Relaxed structures: F-43m CdTe(110) on P-3m1 SnSe2(0001)

4 cells of CdTe(110) on 10 of SnSe2(0001), with [001] along [1-100]; the film is strained by +3.9% and +1.8% in the plane and −2.2% along its normal. The learned potential PET-MAD placed the film on the substrate, for up to three pairs of terminations. DFT then relaxed up to 6 Å on each side of the interface, with the rest of the substrate held and the rest of the film rigid, and the same atoms of each slab alone.

The interface (40 Cd, 80 Se, 40 Sn and 40 Te atoms), relaxed in r2SCAN+rVV10:
200
Lattice="0 6.6416 0 -19.1725 0 0 0 0 60.48" pbc="T T F"
Se -17.248 1.112 7.581
Se -13.413 1.112 7.581
Se -9.579 1.112 7.581
Se -5.744 1.112 7.581
Se -1.91 1.112 7.581
Se -19.165 4.433 7.581
Se -15.331 4.433 7.581
Se -11.496 4.433 7.581
Se -7.662 4.433 7.581
Se -3.827 4.433 7.581
Sn -19.165 0.003 9.149
Sn -15.33 0.003 9.149
Sn -11.496 0.003 9.149
Sn -7.661 0.003 9.149
Sn -3.827 0.003 9.149
Sn -17.247 3.324 9.149
Sn -13.413 3.324 9.149
Sn -9.578 3.324 9.149
Sn -5.744 3.324 9.149
Sn -1.909 3.324 9.149
Se -19.168 2.217 10.722
Se -15.333 2.217 10.722
Se -11.499 2.217 10.722
Se -7.664 2.217 10.722
Se -3.83 2.217 10.722
Se -17.25 5.537 10.722
Se -13.416 5.537 10.722
Se -9.581 5.537 10.722
Se -5.747 5.537 10.722
Se -1.912 5.537 10.722
Se -17.255 1.107 13.755
Se -13.421 1.107 13.755
Se -9.586 1.107 13.755
Se -5.752 1.107 13.755
Se -1.917 1.107 13.755
Se -15.338 4.428 13.755
Se -11.504 4.428 13.755
Se -7.669 4.428 13.755
Se -3.834 4.428 13.755
Se 0 4.428 13.755
Sn -15.338 0 15.331
Sn -11.504 0 15.331
Sn -7.669 0 15.331
Sn -3.834 0 15.331
Sn 0 0 15.331
Sn -17.255 3.321 15.331
Sn -13.421 3.321 15.331
Sn -9.586 3.321 15.331
Sn -5.752 3.321 15.331
Sn -1.917 3.321 15.331
Se -15.338 2.214 16.906
Se -11.504 2.214 16.906
Se -7.669 2.214 16.906
Se -3.834 2.214 16.906
Se 0 2.214 16.906
Se -17.255 5.535 16.906
Se -13.421 5.535 16.906
Se -9.586 5.535 16.906
Se -5.752 5.535 16.906
Se -1.917 5.535 16.906
Se -17.255 1.107 19.976
Se -13.421 1.107 19.976
Se -9.586 1.107 19.976
Se -5.752 1.107 19.976
Se -1.917 1.107 19.976
Se -15.338 4.428 19.976
Se -11.504 4.428 19.976
Se -7.669 4.428 19.976
Se -3.834 4.428 19.976
Se 0 4.428 19.976
Sn -15.338 0 21.551
Sn -11.504 0 21.551
Sn -7.669 0 21.551
Sn -3.834 0 21.551
Sn 0 0 21.551
Sn -17.255 3.321 21.551
Sn -13.421 3.321 21.551
Sn -9.586 3.321 21.551
Sn -5.752 3.321 21.551
Sn -1.917 3.321 21.551
Se -15.338 2.214 23.127
Se -11.504 2.214 23.127
Se -7.669 2.214 23.127
Se -3.834 2.214 23.127
Se 0 2.214 23.127
Se -17.255 5.535 23.127
Se -13.421 5.535 23.127
Se -9.586 5.535 23.127
Se -5.752 5.535 23.127
Se -1.917 5.535 23.127
Se -13.427 1.09 26.145
Se -7.658 4.432 26.137
Se -3.839 4.407 26.144
Se -0.019 4.433 26.136
Se -15.351 4.474 26.124
Se -11.497 4.473 26.122
Se -17.26 1.083 26.163
Se -9.59 1.083 26.164
Se -5.754 1.074 26.205
Se -1.925 1.075 26.204
Sn -17.259 3.329 27.679
Sn -13.424 3.346 27.652
Sn -9.591 3.328 27.68
Sn -5.756 3.304 27.723
Sn -1.921 3.305 27.722
Sn -15.336 0.014 27.753
Sn -11.516 0.013 27.751
Sn -19.165 6.616 27.761
Sn -7.687 6.615 27.763
Sn -3.839 6.588 27.774
Se -19.127 2.221 29.302
Se -7.723 2.22 29.305
Se -3.838 2.184 29.334
Se -15.316 2.28 29.258
Se -11.535 2.277 29.259
Se -5.753 5.449 29.322
Se -17.267 5.505 29.311
Se -13.425 5.535 29.31
Se -9.586 5.503 29.311
Se -1.927 5.45 29.322
Te -15.791 0.527 32.355
Te -11.034 0.529 32.355
Te -6.244 0.603 32.374
Te -1.405 0.6 32.373
Cd -3.824 1.904 32.864
Cd -13.413 1.839 33.009
Cd -18.162 1.87 32.961
Cd -8.661 1.872 32.958
Te -18.216 4.043 34.716
Te -13.412 4.042 34.721
Te -8.608 4.043 34.715
Te -3.826 4.03 34.694
Cd -15.822 5.615 34.685
Cd -11.002 5.615 34.684
Cd -6.202 5.632 34.667
Cd -1.45 5.632 34.668
Te -15.809 0.695 36.963
Te -11.015 0.695 36.963
Te -6.222 0.695 36.963
Te -1.429 0.695 36.963
Cd -18.205 2.285 36.962
Cd -13.412 2.285 36.962
Cd -8.619 2.285 36.962
Cd -3.826 2.285 36.962
Te -18.205 4.015 39.22
Te -13.412 4.015 39.22
Te -8.619 4.015 39.22
Te -3.826 4.015 39.22
Cd -15.809 5.605 39.22
Cd -11.015 5.605 39.22
Cd -6.222 5.605 39.22
Cd -1.429 5.605 39.22
Te -15.809 0.695 41.478
Te -11.015 0.695 41.478
Te -6.222 0.695 41.478
Te -1.429 0.695 41.478
Cd -18.205 2.285 41.478
Cd -13.412 2.285 41.478
Cd -8.619 2.285 41.478
Cd -3.826 2.285 41.478
Te -18.205 4.015 43.736
Te -13.412 4.015 43.736
Te -8.619 4.015 43.736
Te -3.826 4.015 43.736
Cd -15.809 5.605 43.736
Cd -11.015 5.605 43.736
Cd -6.222 5.605 43.736
Cd -1.429 5.605 43.736
Te -15.809 0.695 45.994
Te -11.015 0.695 45.994
Te -6.222 0.695 45.994
Te -1.429 0.695 45.994
Cd -18.205 2.285 45.993
Cd -13.412 2.285 45.993
Cd -8.619 2.285 45.993
Cd -3.826 2.285 45.993
Te -18.205 4.015 48.251
Te -13.412 4.015 48.251
Te -8.619 4.015 48.251
Te -3.826 4.015 48.251
Cd -15.809 5.605 48.251
Cd -11.015 5.605 48.251
Cd -6.222 5.605 48.251
Cd -1.429 5.605 48.251
Te -15.808 0.728 50.492
Te -11.014 0.728 50.492
Te -6.221 0.728 50.492
Te -1.428 0.728 50.492
Cd -18.202 2.315 50.571
Cd -13.409 2.315 50.571
Cd -8.615 2.315 50.571
Cd -3.822 2.315 50.571
Cd -15.809 5.117 52.155
Cd -11.016 5.117 52.155
Cd -6.223 5.117 52.155
Cd -1.43 5.117 52.155
Te -18.204 3.873 52.913
Te -13.411 3.873 52.913
Te -8.618 3.873 52.913
Te -3.825 3.873 52.913

The strained slab of F-43m CdTe(110) alone (40 Cd and 40 Te atoms), relaxed in r2SCAN+rVV10:
80
Lattice="0 6.6416 0 -19.1725 0 0 0 0 34.56" pbc="T T F"
Te -15.808 0.56 6.98
Te -11.014 0.565 6.979
Te -6.219 0.564 6.975
Te -1.428 0.563 6.979
Cd -18.203 1.807 7.732
Cd -13.411 1.809 7.73
Cd -8.616 1.809 7.73
Cd -3.824 1.81 7.735
Cd -15.808 5.641 9.319
Cd -11.014 5.643 9.318
Cd -6.221 5.647 9.316
Cd -1.43 5.645 9.318
Te -18.209 4.054 9.398
Te -13.412 4.052 9.397
Te -8.62 4.053 9.398
Te -3.829 4.057 9.4
Te -15.812 0.702 11.635
Te -11.018 0.702 11.635
Te -6.225 0.702 11.635
Te -1.432 0.702 11.635
Cd -18.208 2.292 11.635
Cd -13.415 2.292 11.635
Cd -8.622 2.292 11.635
Cd -3.829 2.292 11.635
Te -18.208 4.023 13.892
Te -13.415 4.023 13.892
Te -8.622 4.023 13.892
Te -3.829 4.023 13.892
Cd -15.812 5.613 13.892
Cd -11.018 5.613 13.892
Cd -6.225 5.613 13.892
Cd -1.432 5.613 13.892
Te -15.812 0.702 16.15
Te -11.018 0.702 16.15
Te -6.225 0.702 16.15
Te -1.432 0.702 16.15
Cd -18.208 2.292 16.15
Cd -13.415 2.292 16.15
Cd -8.622 2.292 16.15
Cd -3.829 2.292 16.15
Te -18.208 4.023 18.408
Te -13.415 4.023 18.408
Te -8.622 4.023 18.408
Te -3.829 4.023 18.408
Cd -15.812 5.613 18.408
Cd -11.018 5.613 18.408
Cd -6.225 5.613 18.408
Cd -1.432 5.613 18.408
Te -15.812 0.702 20.666
Te -11.018 0.702 20.666
Te -6.225 0.702 20.666
Te -1.432 0.702 20.666
Cd -18.208 2.292 20.666
Cd -13.415 2.292 20.666
Cd -8.622 2.292 20.666
Cd -3.829 2.292 20.666
Te -18.208 4.023 22.923
Te -13.415 4.023 22.923
Te -8.622 4.023 22.923
Te -3.829 4.023 22.923
Cd -15.812 5.613 22.923
Cd -11.018 5.613 22.923
Cd -6.225 5.613 22.923
Cd -1.432 5.613 22.923
Te -15.81 0.735 25.164
Te -11.017 0.735 25.164
Te -6.224 0.735 25.164
Te -1.431 0.735 25.164
Cd -18.205 2.322 25.243
Cd -13.411 2.322 25.243
Cd -8.618 2.322 25.243
Cd -3.825 2.322 25.243
Cd -15.812 5.125 26.827
Cd -11.019 5.125 26.827
Cd -6.226 5.125 26.827
Cd -1.433 5.125 26.827
Te -18.207 3.88 27.585
Te -13.414 3.88 27.585
Te -8.621 3.88 27.585
Te -3.828 3.88 27.585
